Relaxed surfaces of Sr6Bi3O (Cmc21)

Miller indices refer to the conventional cell with roughly a = 12.9 Å, b = 16.1 Å, c = 7.8 Å. A slab's termination, or an adsorbate's site, needn't be the most stable one. Unless it was free, the lattice is the bulk crystal's, which may come from another functional.

A (221) slab (18 Bi, 6 O and 36 Sr atoms), relaxed in r2SCAN+rVV10 with the first 20 atoms held:
60
Lattice="10.2148 0 0 2.1906 18.3065 0 0 0 26.9983" pbc="T T F"
Sr 2.682 4.909 11.883
Sr 2.035 8.802 12.178
Sr 4.724 13.591 12.479
Sr 7.681 8.847 12.736
Sr 10.371 13.063 12.664
Bi 2.298 15.741 12.975
Bi 2.743 1.807 13.289
O 2.371 6.751 13.379
Sr 9.723 17.647 13.409
Bi 4.725 10.389 13.485
Bi 7.681 14.902 13.583
Sr 9.57 2.966 13.811
Bi 7.471 5.801 14.186
Sr 5.152 16.996 14.282
Sr 5.841 2.776 14.408
O 7.844 1.456 14.485
Bi 10.107 10.174 14.5
Sr 4.373 7.217 14.617
Sr 10.859 6.748 15.033
Sr 7.254 11.877 15.116
Sr 4.779 17.008 7.772
Sr 2.169 2.512 8.049
Sr 4.783 6.918 8.108
Sr 7.808 2.182 8.416
Sr 10.257 6.625 8.426
Bi 2.308 8.92 8.883
O 2.506 0.47 9.241
Bi 4.902 14.013 9.168
Bi 4.956 3.873 9.336
Bi 7.581 8.433 9.347
Sr 9.874 11.075 9.37
Sr 11.818 14.789 9.714
Sr 5.027 10.7 9.793
Bi 9.721 17.619 9.943
Sr 8.048 14.669 10.183
Bi 10.123 3.749 10.281
O 10.045 13.256 10.275
Sr 4.491 0.788 10.538
Sr 0.668 0.321 10.818
Sr 7.34 5.406 10.955
Sr 2.638 11.341 16.126
Sr 2.123 15.436 16.372
Sr 2.465 1.719 16.665
Sr 8.216 1.351 16.91
Sr 7.704 15.202 16.907
Bi 10.368 3.97 17.047
Bi 2.756 8.225 17.513
O 2.371 13.33 17.514
Sr 7.517 5.707 17.57
Bi 4.884 16.839 17.678
Bi 5.313 3.064 17.846
Sr 9.479 9.257 17.886
O 7.635 7.93 18.185
Bi 7.53 12.119 18.433
Sr 2.803 5.182 18.538
Bi 10.126 16.722 18.459
Sr 5.8 9.205 18.578
Sr 4.405 13.595 18.727
Sr 10.722 13.371 19.005
Sr 5.177 0.045 19.271

A (221) slab (18 Bi, 6 O and 36 Sr atoms), relaxed in r2SCAN+rVV10 with the first 22 atoms held:
60
Lattice="10.2148 0 0 2.1906 18.3065 0 0 0 27.6521" pbc="T T F"
Sr 4.873 16.781 11.587
Sr 2.035 2.367 11.883
Sr 4.724 7.157 12.183
Sr 7.681 2.413 12.44
Sr 10.371 6.629 12.368
Bi 2.298 9.307 12.68
Bi 4.934 13.679 12.993
O 2.371 0.317 13.083
Sr 9.723 11.213 13.113
Bi 4.725 3.954 13.19
Bi 7.681 8.467 13.288
Sr 11.761 14.838 13.515
Bi 9.662 17.673 13.89
Sr 5.152 10.561 13.986
Sr 8.032 14.648 14.112
Bi 10.107 3.739 14.204
O 10.035 13.328 14.189
Sr 4.373 0.782 14.321
Sr 0.645 0.314 14.737
Sr 7.254 5.443 14.82
Sr 2.682 4.909 15.769
Sr 2.035 8.802 16.065
Sr 4.759 0.525 7.802
Sr 4.273 14.497 7.79
Sr 10.191 0.214 8.124
Sr 9.917 14.171 8.227
Bi 2.266 2.496 8.585
Bi 4.935 7.558 8.949
Sr 9.875 4.651 9.012
Bi 7.094 15.786 9.034
Bi 7.543 2.063 9.069
O 4.52 12.704 9.068
Sr 1.675 8.342 9.41
Sr 4.975 4.309 9.465
Bi 9.776 11.209 9.606
Sr 8.065 8.269 9.841
O 10.063 6.812 9.979
Bi 2.032 15.722 10.035
Sr 6.545 12.53 10.07
Sr 2.831 12.237 10.51
Sr 9.454 17.341 10.669
Sr 4.664 13.616 16.363
Sr 7.681 8.765 16.64
Sr 10.358 13.252 16.605
Bi 2.339 15.834 16.767
Bi 2.753 1.812 17.248
O 2.334 6.775 17.288
Sr 9.713 17.575 17.27
Bi 4.819 10.35 17.386
Bi 7.499 14.954 17.543
Sr 9.498 2.826 17.572
O 7.66 1.495 17.87
Bi 7.578 5.694 18.148
Bi 10.084 10.319 18.227
Sr 5.833 2.766 18.261
Sr 4.974 17.041 18.299
Sr 4.385 7.087 18.511
Sr 10.795 6.911 18.892
Sr 7.222 12.012 19.119
Sr 2.718 10.709 19.913

A (131) slab (18 Bi, 6 O and 36 Sr atoms), relaxed in r2SCAN+rVV10 with the first 20 atoms held:
60
Lattice="12.7765 0 0 -1.8057 14.8178 0 0 0 26.9109" pbc="T T F"
Sr 11.73 3.436 11.831
Sr 0.053 9.608 11.898
Sr 8.143 1.311 12.113
Sr 2.289 5.83 12.609
Bi 3.238 9.248 12.592
Sr 6.571 8.639 12.95
Bi 3.38 14.626 12.965
Sr 1.8 0.258 13.089
O 9.81 2.737 13.072
Bi 11.603 6.723 13.16
Sr 8.11 12.212 13.67
Sr 8.849 4.783 13.875
Bi -1.289 12.07 13.853
Bi 5.518 5.595 14.06
Sr 2.017 11.835 14.391
O 7.739 10.003 14.532
Bi 1.106 3.07 14.627
Sr 4.446 2.568 14.727
Sr 9.98 9.215 14.875
Sr 10.719 1.786 15.08
Sr 8.221 4.858 7.795
Sr 5.167 13.707 7.819
Sr 1.771 11.492 8.099
Bi 11.326 4.451 8.522
Sr 10.5 1.256 8.622
Sr 8.118 10.372 8.665
Bi 6.921 2.116 8.94
Bi 11.526 10.167 8.862
Sr 1.803 4.199 8.953
O 3.228 13.086 9.023
Sr 3.756 7.789 9.573
Bi 7.125 7.365 9.745
Sr 4.178 0.358 9.788
Bi 0.931 1.103 9.972
Sr 10.498 7.213 10.02
O 3.175 5.554 10.354
Bi 7.432 13.206 10.423
Sr 10.772 12.888 10.527
Sr 5.394 4.639 10.769
Sr 4.278 12.033 10.94
Sr 3.631 8.007 15.986
Sr 4.671 14.06 16.038
Sr -0.066 5.866 16.363
Bi 7.849 13.861 16.636
Sr 7.022 10.371 16.931
Bi 9.74 4.265 17.218
Sr 6.407 4.797 17.19
Sr 11.055 12.933 17.164
O 1.751 7.2 17.299
Bi 3.376 11.243 17.306
Sr 1.652 1.87 17.756
Bi 5.169 1.756 17.982
Bi 10.482 9.738 18.077
O -0.19 14.425 18.071
Sr 0.912 9.181 18.28
Sr 8.486 1.523 18.538
Bi 5.773 7.636 18.606
Sr 1.804 13.729 18.837
Sr 2.83 5.982 19.013
Sr 9.021 7.06 19.016

A (111) slab (12 Bi, 4 O and 24 Sr atoms), relaxed in r2SCAN+rVV10 with the first 14 atoms held:
40
Lattice="10.2148 0 0 2.1906 12.5873 0 0 0 26.6888" pbc="T T F"
Bi 2.298 4.92 11.157
Bi 7.681 3.927 11.452
Sr 7.254 0.565 11.892
Sr 9.723 6.574 12.199
Sr 4.873 12.333 12.61
Sr 5.152 5.669 12.806
Bi 4.934 8.94 12.906
Sr 11.761 9.86 13.783
O 10.035 8.211 13.917
Sr 2.035 3.319 14.182
Sr 8.032 9.482 14.283
O 2.371 0.986 14.634
Sr 7.681 3.177 14.724
Bi 9.662 12.409 15.078
Sr 1.503 5.418 7.851
O 9.961 4.077 8.106
Sr 4.291 11.441 8.225
Sr 8.015 5.164 8.26
Sr 9.893 11.156 8.518
O 4.551 9.338 8.886
Bi 9.734 7.962 9.014
Sr 4.663 3.046 9.696
Sr 10.336 2.609 9.819
Sr 6.567 8.996 9.892
Bi 7.052 12.347 9.858
Sr 2.842 8.511 10.137
Bi 12.263 11.883 10.738
Sr 4.466 1.001 15.799
Bi 4.789 4.414 15.901
Sr 4.522 7.781 16.078
Sr 10.355 7.268 16.179
Sr 0.775 0.435 16.386
Bi 10.129 3.913 16.826
Bi 2.151 9.767 17.285
Bi 7.45 8.421 17.53
Sr 9.168 11.188 18.121
Sr 7.196 5.189 18.184
Sr 2.85 3.686 18.545
Bi 3.832 0.564 18.928
Sr 4.965 10.148 19.082
